Relaxed structures: HfSi on amorphous ZrO2

The learned potential PET-MAD made the oxide and the electrode by melting and quenching. DFT then relaxed the atoms toward forces of 0.1 eV/Å.

A periodic stack of oxide and electrode (Hf34O84Si33Zr42), relaxed in r2SCAN:
193
Lattice="10.5 0 0 0 10.5 0 0 0 26.0489" pbc="T T T"
O 6.896 5.435 0.12
Zr 10.085 9.239 0.062
Zr 3.515 2.462 0.211
Zr 1.284 5.798 0.241
Zr 3.676 9.349 0.187
O 8.345 7.997 0.443
Zr 10.152 2.283 0.895
Zr 6.797 0.998 1.024
O 0.43 7.628 1.038
O 5.088 7.962 1.107
O 0.407 0.325 1.184
O 5.36 2.786 1.202
O 0.527 4.163 1.2
O 3.498 0.536 1.409
O 8.14 2.733 1.445
O 4.931 5.509 1.83
Zr 6.876 4.356 1.882
O 2.765 2.79 2.124
Zr 7.244 7.96 2.142
O 2.7 8.758 2.133
O 7.257 9.869 2.079
O 2.216 6.003 2.155
Zr 1.891 0.449 2.647
O 7.785 5.954 2.72
Zr 3.952 7.131 2.755
O 5.932 1.163 3.006
O 0.317 2.244 2.97
Zr 0.906 7.634 3.097
Zr 1.481 4.134 3.186
Zr 4.46 2.574 3.389
O 9.048 8.057 3.357
O 0.183 5.751 3.583
O 6.031 3.878 3.719
O 5.653 7.636 3.746
O 0.75 9.646 3.728
O 8.71 0.69 3.966
O 3.286 4.188 4.208
O 2.951 1.102 4.251
O 2.595 7.348 4.397
O 8.613 4.145 4.474
Zr 8.916 6.185 4.465
Zr 6.696 0.586 4.753
Zr 9.693 2.474 4.8
Zr 9.572 9.639 4.97
O 0.967 3.551 5.107
O 5.112 1.971 5.364
O 0.02 7.678 5.389
O 7.608 9.21 5.409
O 5.103 9.834 5.405
O 7.146 6.16 5.591
Zr 6.612 4.079 5.717
O 7.651 2.151 5.781
Zr 5.934 7.913 5.789
Zr 3.634 0.576 6.113
O 9.952 0.846 6.164
Zr 2.891 4.084 6.255
O 4.83 4.588 6.331
Zr 1.931 7.576 6.346
O 2.146 9.644 6.643
O 4.15 7.576 6.757
O 2.739 2.224 7.01
O 1.957 5.667 7.145
Hf 8.642 1.612 7.584
Si 9.535 4.179 7.691
Si 6.689 10.495 8.389
Si 7.05 8.2 8.473
Si 7.322 3.946 8.647
Hf 1.79 9.712 8.705
Si 0.124 7.803 8.786
Hf 4.354 7.948 8.767
Si 4.338 0.111 9.044
Hf 2.519 2.234 9.103
Hf 1.287 5.337 9.18
Si 0.185 1.036 9.315
Si 4.292 4.1 9.276
Hf 8.646 6.222 9.284
Hf 8.895 9.768 9.842
Hf 5.97 2.084 9.921
Hf 9.448 3.062 10.152
Si 6.201 6.922 10.339
Si 2.247 7.64 10.272
Si 3.931 5.928 10.575
Hf 6.051 9.646 11.018
Si 3.754 1.018 11.27
Hf 7.079 4.676 11.462
Hf 0.033 8.059 11.516
Si 8.059 1.21 11.648
Si 1.107 3.656 11.559
Si 9.858 5.339 11.578
Hf 0.788 0.904 11.937
Si 7.773 7.577 11.951
Hf 3.816 3.612 12.062
Hf 3.203 9.164 12.345
Hf 1.93 6.078 12.557
Hf 5.089 6.72 12.832
Hf 5.809 1.395 13.182
Hf 9.123 3.123 13.332
Hf 8.673 9.702 13.499
Si 2.911 1.387 13.564
Si 5.787 9.235 13.629
Si 5.869 4.206 13.842
Si 0.999 9.352 13.877
Si 10.307 7.258 14.086
Hf 1.377 3.676 14.339
Si 3.64 4.991 14.574
Hf 7.488 6.495 14.588
Si 8.266 1.479 15.329
Si 9.653 5.014 15.323
Hf 3.624 9.972 15.268
Hf 0.546 1.022 15.402
Hf 2.238 7.135 15.395
Si 5.056 7.586 15.47
Hf 4.214 2.477 15.623
Si 7.421 3.77 15.695
Hf 6.704 9.872 16.045
Hf 9.589 8.064 16.562
Si 1.935 3.105 16.824
Si 1.541 9.473 16.86
Hf 5.274 5.166 17.038
Si 0.598 5.378 17.161
Si 6.855 7.446 17.153
Si 8.961 0.22 17.292
Si 4.851 0.492 17.461
Hf 8.34 5.339 17.696
Hf 6.947 2.221 17.812
Hf 9.997 2.774 17.758
Hf 4.041 8.268 17.916
Si 1.435 7.433 17.994
Hf 2.492 1.058 18.325
O 5.613 3.744 18.601
O 4.271 6.081 18.593
Zr 10.47 9.555 19.351
O 10.447 2.675 19.796
O 8.319 5.554 19.778
Zr 10.475 6.192 19.758
O 7.205 2.001 19.913
O 2.98 2.391 19.901
O 1.7 0 20
O 6.886 9.074 19.973
O 3.715 8.287 20.074
O 4.983 0.737 20.252
Zr 5.078 2.82 20.388
O 1.822 5.354 20.364
Zr 3.712 6.251 20.474
Zr 7.46 7.307 20.509
Zr 8.506 3.61 20.595
O 9.611 7.894 20.642
O 9.153 10.415 20.798
Zr 1.516 3.423 20.862
Zr 3.496 10.123 20.911
Zr 6.985 0.23 21.028
O 5.634 6.713 21.187
O 6.591 4.118 21.322
O 10.135 4.7 21.535
O 3.808 4.216 21.552
O 5.833 1.912 22.271
O 1.104 8.714 22.335
O 5.369 9.69 22.251
Zr 9.526 9.132 22.418
O 3.1 0.703 22.596
O 8.583 2.793 22.585
O 3.437 6.775 22.618
O 7.709 7.705 22.555
O 1.458 3.11 22.925
Zr 5.375 7.754 22.98
O 7.766 10.381 22.963
Zr 6.451 3.716 23.305
Zr 3.214 4.543 23.546
O 10.322 0.345 23.558
Zr 10.006 4.388 23.646
O 8.026 5.075 23.612
Zr 5.027 0.712 23.809
Zr 2.083 7.851 23.803
O 5.143 5.259 23.915
Zr 1.662 1.043 24.003
O 1.457 5.683 24.006
Zr 8.556 1.36 24.081
O 3.91 8.866 24.096
O 4.216 2.812 24.155
O 9.684 8.241 24.328
O 6.733 2.095 24.68
Zr 8.143 6.813 24.793
O 6.154 7.46 24.764
O 9.701 2.888 24.959
O 3.411 0.69 25.078
O 1.543 9.459 25.154
O 9.861 5.689 25.268
O 1.526 2.187 25.668
O 3.193 4.6 25.744
O 2.965 7.176 25.745
O 5.623 10.46 25.74
Zr 4.922 6.101 25.945
O 8.697 0.507 25.998

A periodic stack of oxide and electrode (Hf34O84Si33Zr42), relaxed in r2SCAN:
193
Lattice="10.5 0 0 0 10.5 0 0 0 27.0504" pbc="T T T"
Zr 2.218 3.349 0.097
Zr 6.845 5.95 0.09
O 3.193 1.477 0.447
Zr 9.443 3.624 0.485
Zr 7.414 1.165 0.557
O 0.676 4.884 0.726
O 2.92 6.651 1.158
O 0.411 2.389 1.277
O 0.165 7.448 1.332
O 8.633 5.385 1.388
Zr 9.127 8.915 1.399
Zr 2.132 8.691 1.588
O 8.027 2.905 1.77
O 5.886 5.326 1.83
O 0.457 9.897 1.945
O 3.384 3.542 1.959
O 5.864 1.409 2.067
O 8.481 0.329 2.207
O 3.596 10.013 2.426
Zr 3.912 1.581 2.481
Zr 3.851 5.471 2.61
Zr 0.091 5.889 2.678
O 8.013 8.04 2.729
Zr 0.023 1.203 2.767
Zr 7.417 4.622 3.058
O 1.805 5.193 3.472
O 2.345 8.027 3.453
O 1.833 1.352 3.612
O 4.72 7.052 3.64
Zr 7.22 1.126 3.817
O 9.35 4.789 3.848
O 6.428 3.179 3.942
O 6.156 9.863 3.88
O 9.192 1.897 4.138
O 10.327 7.223 4.218
Zr 4.268 9.025 4.167
O 4.166 4.552 4.509
O 4.225 1.456 4.589
O 7.155 6.008 4.72
Zr 7.436 8.346 4.666
O 8.523 9.945 5.174
Zr 1.518 7.696 5.317
Zr 2.102 4.497 5.408
O 2.783 9.644 5.419
Zr 2.177 1.194 5.621
O 0.839 2.923 5.58
Zr 5.325 2.811 5.729
Zr 5.082 6.217 5.66
O 5.62 8.169 5.716
O 7.094 1.736 5.766
Zr 9.188 5.752 5.75
O 3.05 6.514 5.773
O 0.69 5.755 6.131
O 0.364 0.475 6.187
Zr 9.317 2.135 6.153
O 8.615 7.654 6.369
O 3.2 3.068 6.546
O 8.857 4.017 6.597
O 5.433 4.551 6.792
Zr 9.544 9.476 7.004
O 0.893 8.457 7.089
O 8.713 0.814 7.627
Hf 4.093 3.994 8.37
Si 5.128 1.568 8.551
Si 4.207 6.896 8.839
Hf 1.608 8.024 8.978
Hf 7.695 0.96 9.37
Si 6.443 3.498 9.596
Si 9.641 7.109 9.56
Si 9.92 9.475 9.912
Hf 4.644 9.661 10.043
Si 10.185 2.281 10.328
Si 7.932 5.6 10.309
Si 2.643 5.808 10.313
Hf 1.745 0.344 10.44
Si 2.144 3.318 10.367
Hf 7.446 8.367 10.571
Hf 0.061 4.976 10.734
Hf 5.336 5.681 10.983
Hf 4.544 2.435 11.23
Si 6.346 0.334 11.684
Si 2.801 8.533 11.707
Hf 8.03 3.245 11.783
Hf 9.163 0.398 12.035
Hf 0.229 7.74 12.108
Hf 1.031 2.348 12.664
Hf 2.629 5.071 12.883
Hf 3.794 0.272 13.025
Hf 5.664 8.542 12.983
Si 1.263 10.094 12.951
Si 5.625 3.999 13.132
Hf 7.688 6.028 13.062
Si 8.391 8.579 13.076
Si 10.258 4.987 13.372
Si 4.903 6.2 13.769
Si 3.528 2.73 13.915
Hf 6.545 1.422 14.079
Si 9.27 2.161 14.27
Hf 2.757 8.045 14.506
Hf 9.95 10.135 14.891
Hf 9.527 7.22 15.102
Si 7.368 9.25 15.139
Si 1.304 5.777 15.285
Si 4.942 9.716 15.279
Hf 1.355 2.919 15.623
Si 6.318 3.808 15.651
Si 2.365 10.444 15.738
Hf 8.935 4.496 15.945
Hf 3.775 4.818 15.862
Hf 6.019 6.941 16.176
Hf 4.474 1.67 16.38
Hf 7.946 1.819 16.785
Hf 0.829 8.483 17
Si 3.025 7.06 17.051
Si 10.008 0.249 17.514
Si 9.011 6.738 17.621
Si 10.223 2.788 17.838
Hf 7.888 9.143 17.756
Hf 4.14 9.42 17.875
Si 3.155 3.328 18.033
Hf 1.029 5.337 18.045
Hf 1.959 0.937 18.216
Hf 5.931 3.824 18.401
Si 6.138 0.783 18.492
Si 8.574 4.547 18.61
Si 3.948 5.553 18.594
Si 5.67 7.413 18.814
O 3.061 10.272 19.488
Si 1.348 3.076 19.62
Hf 8.629 1.089 19.893
O 8.251 9.236 19.875
O 0.666 6.077 20.04
Zr 9.918 7.972 20.328
O 5.643 3.595 20.436
O 1.401 8.49 20.596
Zr 2.54 6.687 20.745
Zr 6.277 9.353 20.664
O 10.111 0.312 20.938
O 8.763 2.857 21.014
Zr 9.998 4.581 21.113
O 8.904 6.38 21.106
Zr 3.787 3.151 21.328
Zr 2.777 9.904 21.47
O 7.523 0.464 21.706
O 3.165 4.998 21.769
O 3.712 8 21.831
O 2.682 1.429 21.888
Zr 7.015 3.551 21.998
O 4.907 10.265 21.989
O 6.558 7.893 22.109
O 9.491 8.459 22.402
O 5.33 2.471 22.613
O 1.383 6.586 22.659
Zr 9.332 10.45 22.729
O 8.712 4.688 22.915
O 0.581 3.78 22.957
O 1.232 9.946 23.022
O 6.161 4.951 23.131
Zr 8.219 6.776 23.07
Zr 6.1 0.723 23.491
Zr 4.974 7.683 23.48
O 3.211 3.285 23.631
Zr 1.683 1.722 23.705
O 7.592 2.422 23.664
Zr 2.075 4.99 23.724
O 10.153 1.419 23.852
Zr 1.07 8.152 24.067
O 7.786 10.116 24.208
O 4.143 5.926 24.327
Zr 9.322 3.238 24.386
O 9.704 6.993 24.422
O 6.864 7.28 24.531
O 3.077 8.137 24.514
Zr 5.117 3.869 24.603
O 5.3 9.494 24.584
O 2.735 0.643 24.868
O 5.296 1.738 25.145
O 1.571 6.103 25.384
O 1.058 3.062 25.468
Zr 7.094 8.969 25.747
O 9.267 4.788 25.813
O 6.425 4.444 26.017
O 0.589 8.428 25.998
Zr 4.077 0.148 26.173
O 3.587 4.412 26.217
Zr 3.465 6.88 26.182
O 8.595 2.276 26.279
Zr 10.286 6.569 26.391
O 5.433 7.263 26.655
O 8.294 7.518 26.893
O 8.491 10.053 26.882
O 6.015 10.307 26.937
O 3.249 8.929 26.973

A periodic stack of oxide and electrode (Hf34O84Si33Zr42), relaxed in r2SCAN:
193
Lattice="10.5 0 0 0 10.5 0 0 0 25.9738" pbc="T T T"
O 2.608 2.309 0.092
Zr 4.268 0.891 0.168
Zr 3.681 4.248 0.188
O 5.327 5.542 0.332
Zr 7.284 9.678 0.315
Zr 7.349 2.402 0.394
O 5.26 2.768 0.535
O 9.117 3.469 0.458
O 1.267 8.244 0.511
O 0.613 0.812 0.927
O 2.455 5.672 0.886
O 9.303 9.033 0.974
O 8.348 0.803 1.247
O 7.644 6.163 1.257
O 10.442 5.898 1.52
O 3.153 10.308 1.467
O 5.795 0.56 1.65
O 0.84 3.396 1.819
Zr 5.732 6.803 1.917
O 4.141 8.065 2.012
O 6.725 8.612 2.089
Zr 2.303 1.708 2.246
Zr 9.186 7.257 2.152
O 7.217 3.275 2.289
O 3.487 3.712 2.327
Zr 2.052 8.722 2.336
Zr 9.74 0.164 2.623
Zr 9.217 3.922 2.636
Zr 5.255 2.445 2.791
Zr 1.854 4.964 2.893
Zr 4.941 9.667 2.995
O 1.329 0.043 3.22
O 1.948 6.941 3.304
O 10.361 8.562 3.335
O 9.774 2.058 3.361
O 8.641 5.819 3.508
O 3.959 0.966 3.631
O 5.647 6.415 3.814
O 0.197 4.508 4.153
O 3.208 9.052 4.22
O 8.643 10.147 4.28
O 6.579 1.464 4.409
O 2.012 2.44 4.387
O 4.958 3.508 4.564
O 5.841 9.156 4.815
O 2.712 5.174 4.894
O 8.545 3.593 4.971
Zr 2.441 0.374 5.105
Zr 0.025 2.667 5.323
Zr 2.503 7.216 5.32
O 8.235 7.662 5.41
Zr 9.076 5.718 5.48
Zr 10.016 9.031 5.518
O 0.371 0.682 5.56
Zr 6.175 7.166 5.585
Zr 7.15 10.449 5.592
Zr 6.644 3.167 5.653
O 0.336 6.935 5.749
Zr 3.301 3.487 5.864
O 6.876 5.31 6.144
O 1.677 9.177 6.159
O 4.259 7.086 6.325
O 3.654 1.413 6.419
O 1.462 3.189 6.814
O 8.749 9.998 6.851
O 6.641 1.429 7.047
O 4.952 3.619 7.182
Si 9.285 4.276 7.889
Hf 0.683 6.563 7.881
Si 1.659 9.034 7.953
Hf 4.763 1.68 8.24
Hf 6.401 4.68 8.301
Hf 3.91 7.171 8.399
Si 6.496 8.21 8.519
Hf 8.016 1.996 8.552
Si 8.55 6.421 8.567
Hf 9.053 8.978 8.606
Hf 0.936 3.029 8.795
Si 2.319 0.629 9.116
Si 4.48 9.64 9.082
Si 10.371 0.686 9.276
Si 2.409 5.195 9.455
Si 8.292 4.137 10.217
Si 1.852 7.533 10.284
Si 4.62 5.373 10.617
Hf 10.333 5.823 10.551
Hf 3.244 2.977 10.661
Hf 7.008 6.508 10.713
Hf 6.96 10.016 10.695
Si 9.683 9.68 11.148
Si 4.285 0.56 11.173
Hf 6.179 2.962 11.194
Hf 9.092 1.863 11.457
Hf 4.193 8.203 11.529
Hf 1.436 0.51 11.72
Si 0.908 3.24 11.968
Hf 2.43 5.479 12.35
Si 8.811 7.594 12.291
Hf 0.893 8.124 12.708
Hf 8.964 4.833 12.806
Si 6.607 8.347 12.913
Hf 5.363 5.793 13.344
Hf 5.899 0.582 13.388
Si 3.312 9.831 13.445
Hf 3.08 2.111 13.673
Si 7.966 2.354 13.685
Hf 8.961 10.091 13.684
Si 5.505 3.256 14.084
Si 0.68 5.7 14.373
Hf 0.112 2.795 14.615
Si 7.426 4.503 14.874
Hf 2.896 7.401 14.852
Hf 8.141 7.08 15.06
Hf 1.318 10.331 15.112
Si 5.472 7.747 15.281
Si 0.249 7.9 15.288
Hf 2.96 4.532 15.408
Si 6.968 9.724 15.383
Si 9.526 0.658 16.024
Hf 4.292 10.238 16.051
Hf 7.289 2.001 16.229
Si 4.657 2.531 16.239
Si 2.255 2.043 16.287
Hf 5.781 5.275 16.845
Si 8.527 4.323 17.115
Hf 0.373 5.761 17.086
Si 3.908 7.767 17.486
Hf 9.813 8.855 17.529
Hf 6.548 8.697 17.72
Si 2.095 9.428 17.709
Hf 10.334 2.425 17.819
Si 2.075 3.887 17.869
Si 8.256 6.669 17.882
Si 8.404 0.423 18.157
O 5.613 4.574 18.822
O 1.129 6.355 18.896
O 2.921 4.338 19.329
O 2.261 10.153 19.333
O 4.6 1.493 19.531
O 9.986 8.535 19.691
O 6.241 9.425 19.652
Zr 4.297 10.014 19.842
O 0.211 1.937 19.9
Zr 7.274 5.137 19.877
Zr 2.961 6.58 19.889
Zr 4.531 3.321 20.097
Zr 0.301 10.356 20.192
O 9.177 4.728 20.52
Zr 10.343 6.524 20.479
Zr 7.964 8.685 20.539
O 6.686 6.861 20.688
O 4.164 8.034 20.664
O 1.594 7.564 21.213
O 6.176 3.879 21.338
Zr 10.39 3.305 21.357
O 9.036 10.307 21.501
O 1 5.053 21.555
O 3.873 5.628 21.617
O 9.083 7.371 21.839
O 1.366 10.294 21.934
O 4.018 10.489 21.879
O 3.761 2.881 21.973
Zr 5.339 7.005 22.205
O 6.537 1.235 22.52
O 8.993 2.674 22.524
O 6.841 8.849 22.531
O 1.375 2.759 22.742
Zr 2.606 1.138 22.87
Zr 2.49 4.595 22.96
Zr 2.147 8.405 22.991
Zr 5.651 2.991 23.134
Zr 8.484 0.891 23.172
O 4.217 8.288 23.324
O 6.795 6.233 23.428
Zr 5.424 10.073 23.424
Zr 8.614 7.774 23.748
O 2.234 6.488 23.866
O 4.38 1.387 24.045
O 0.336 8.154 24.073
O 4.153 4.206 24.155
O 2.157 10.184 24.358
O 10.214 1.289 24.521
O 8.854 9.684 24.452
O 6.957 3.659 24.624
O 7.095 0.901 24.938
O 1.324 4.356 24.871
O 9.317 6.157 24.855
Zr 7.243 5.611 25.301
O 7.248 7.838 25.324
O 5.292 9.695 25.403
Zr 0.25 9.893 25.381
Zr 0.884 6.395 25.499
Zr 0.459 2.716 25.806

A periodic stack of oxide and electrode (Hf34O84Si33Zr42), relaxed in r2SCAN:
193
Lattice="10.5 0 0 0 10.5 0 0 0 26.3609" pbc="T T T"
O 6.167 3.704 0.091
Zr 0.51 7.133 0.074
Zr 7.306 8.616 0.147
O 8.658 2.921 0.2
Zr 7.72 5.231 0.173
Zr 6.75 1.669 0.346
Zr 4.136 6.362 0.307
O 8.161 10.464 0.343
Zr 3.983 9.842 0.479
O 2.273 5.882 0.753
O 10.437 1.242 1.18
O 0.371 3.81 1.292
O 8.27 7.19 1.306
O 3.58 8.105 1.477
O 0.066 9.007 1.476
O 2.637 0.37 1.608
O 5.125 1.021 1.615
O 3.023 3.545 1.892
O 5.926 8.961 1.852
O 5.263 6.02 2.026
O 0.263 6.498 2.033
O 7.963 4.523 2.1
O 7.502 1.697 2.316
Zr 9.26 2.8 2.273
Zr 1.651 4.913 2.545
Zr 0.879 0.084 2.662
Zr 3.693 1.981 2.817
Zr 9.427 7.688 3.048
Zr 6.603 10.489 3.17
Zr 4.595 7.683 3.256
O 8.418 9.521 3.302
Zr 6.463 4.943 3.402
O 10.035 1.37 3.72
O 10.357 3.975 3.734
O 2.849 6.377 3.713
O 5.063 3.466 3.827
O 2.11 1.247 3.945
O 7.898 6.474 4.095
O 0.372 9.181 4.177
O 4.977 0.888 4.263
O 2.352 3.838 4.418
O 3.3 8.862 4.38
O 5.915 8.825 4.501
O 7.54 3.796 4.743
O 5.357 6.207 4.746
O 10.476 6.628 4.684
O 7.451 0.848 5.003
Zr 0.847 2.557 5.006
Zr 1.714 7.748 5.122
Zr 9.185 5.055 5.21
Zr 9.184 10.37 5.191
Zr 3.754 4.903 5.399
Zr 6.012 2.381 5.474
Zr 6.992 7.448 5.946
O 8.489 8.672 5.907
Zr 4.479 9.788 5.901
O 0.079 0.995 6.232
O 9.935 3.553 6.284
O 2.48 6.192 6.315
O 5.078 3.874 6.411
O 4.958 1.1 6.798
O 8.112 5.838 6.78
O 5.403 8.213 6.964
Si 2.433 9.14 7.6
Hf 10.114 2.171 7.838
Si 2.125 3.462 7.864
Hf 1.944 6.425 8.258
Si 7.59 1.635 8.685
Hf 8.764 6.009 8.733
Hf 4.561 1.048 8.783
Si 10.351 8.034 8.923
Hf 4.694 8.428 8.917
Si 7.818 8.394 8.914
Si 9.284 10.267 9.146
Si 1.785 1.831 9.483
Si 0.339 4.367 9.474
Hf 1.536 9.742 10.06
Hf 3.707 3.711 10.15
Si 3.671 6.346 10.335
Hf 6.83 10.205 10.525
Hf 7.208 3.584 10.583
Si 6.841 6.88 10.601
Hf 9.775 1.824 10.862
Si 4.181 10.053 10.999
Hf 1.113 6.649 11.148
Si 9.041 5.706 11.417
Si 5.293 1.746 11.487
Hf 9.185 8.539 11.505
Si 5.395 5.121 11.719
Si 0.928 3.886 11.759
Hf 2.496 1.546 11.987
Hf 4.666 7.769 12.336
Si 2.529 9.385 12.623
Si 0.02 0.222 12.793
Si 8.582 3.773 12.91
Hf 3.08 4.802 12.905
Hf 7.858 1.217 13.006
Si 7.058 9.028 13.094
Hf 7.272 6.227 13.377
Si 0.606 8.352 13.582
Hf 4.775 0.102 13.668
Hf 5.531 3.249 13.823
Hf 0.033 5.785 13.771
Hf 0.366 2.727 14.151
Si 3.051 2.268 14.416
Si 2.693 6.745 14.48
Hf 1.599 10.458 14.949
Hf 9.026 9.261 15.048
Si 5.135 5.685 15.063
Si 6.716 1.153 15.336
Si 3.683 8.907 15.5
Hf 8.078 3.903 15.609
Hf 6.214 8.264 15.572
Si 9.188 1.375 15.757
Si 8.674 6.619 15.764
Hf 2.702 4.387 15.949
Si 10.485 4.919 16.208
Hf 1 7.686 16.267
Hf 4.351 1.221 16.561
Si 1.802 1.955 16.676
Si 5.412 3.858 16.852
Hf 3.836 6.779 17.233
Si 2.702 9.431 17.604
Hf 6.778 6.107 17.679
Hf 7.457 1.559 17.833
Si 7.931 9.121 17.754
Hf 10.407 10.405 17.859
Hf 10.334 3.008 18.01
Si 1.411 5.58 18.089
Hf 5.329 9.059 18.402
O 4.962 7.026 19.053
O 7.312 5.625 19.552
O 0.439 9.948 19.837
O 7.032 1.892 19.857
O 0.166 3.127 20.054
O 2.919 1.279 20.205
O 5.614 9.743 20.334
Zr 7.625 10.379 20.349
Zr 7.041 3.779 20.54
O 5.038 4.243 20.54
O 10.144 6.813 20.493
Zr 0.579 4.964 20.681
O 2.855 8.054 20.745
Zr 0.753 1.286 20.791
Zr 4.166 6.296 20.835
Zr 8.118 6.821 20.986
Zr 0.835 8.398 21.028
Zr 3.728 10.037 21.125
O 2.625 4.841 21.242
Zr 3.642 2.862 21.271
O 8.634 8.801 21.304
O 9.345 1.083 21.468
O 8.753 4.78 21.495
O 5.972 6.638 21.85
O 1.95 10.053 22.208
O 1.81 2.41 22.288
O 4.34 1.165 22.419
O 6.824 3.115 22.466
O 7.155 0.109 22.552
O 0.601 5.309 22.758
O 3.556 6.762 22.863
O 4.535 9.046 22.928
O 8.368 6.914 23.037
O 0.326 8.359 22.977
Zr 8.38 1.761 23.121
O 3.936 3.615 23.168
Zr 8.762 8.952 23.394
Zr 2.47 5.14 23.597
Zr 9.223 5.159 23.6
Zr 5.524 0.124 23.919
Zr 5.463 7.196 23.851
O 9.618 3.159 23.965
Zr 2.41 8.598 23.955
Zr 2.701 1.822 24.139
O 9.321 0.227 24.207
O 6.832 8.746 24.302
Zr 5.691 3.591 24.36
O 7.362 4.85 24.473
O 6.946 1.746 24.624
O 4.505 5.399 24.817
O 1.748 6.699 24.755
O 3.326 10.375 24.801
O 1.911 3.651 24.927
O 4.546 2.002 25.054
O 1.007 1.261 25.196
O 4.105 8.002 25.325
O 9.271 8.361 25.453
O 9.704 5.524 25.644
O 1.346 8.976 25.677
Zr 0.158 2.998 25.845
O 6.354 6.776 25.934
O 5.775 10.257 25.934
Zr 10.194 10.257 26.056
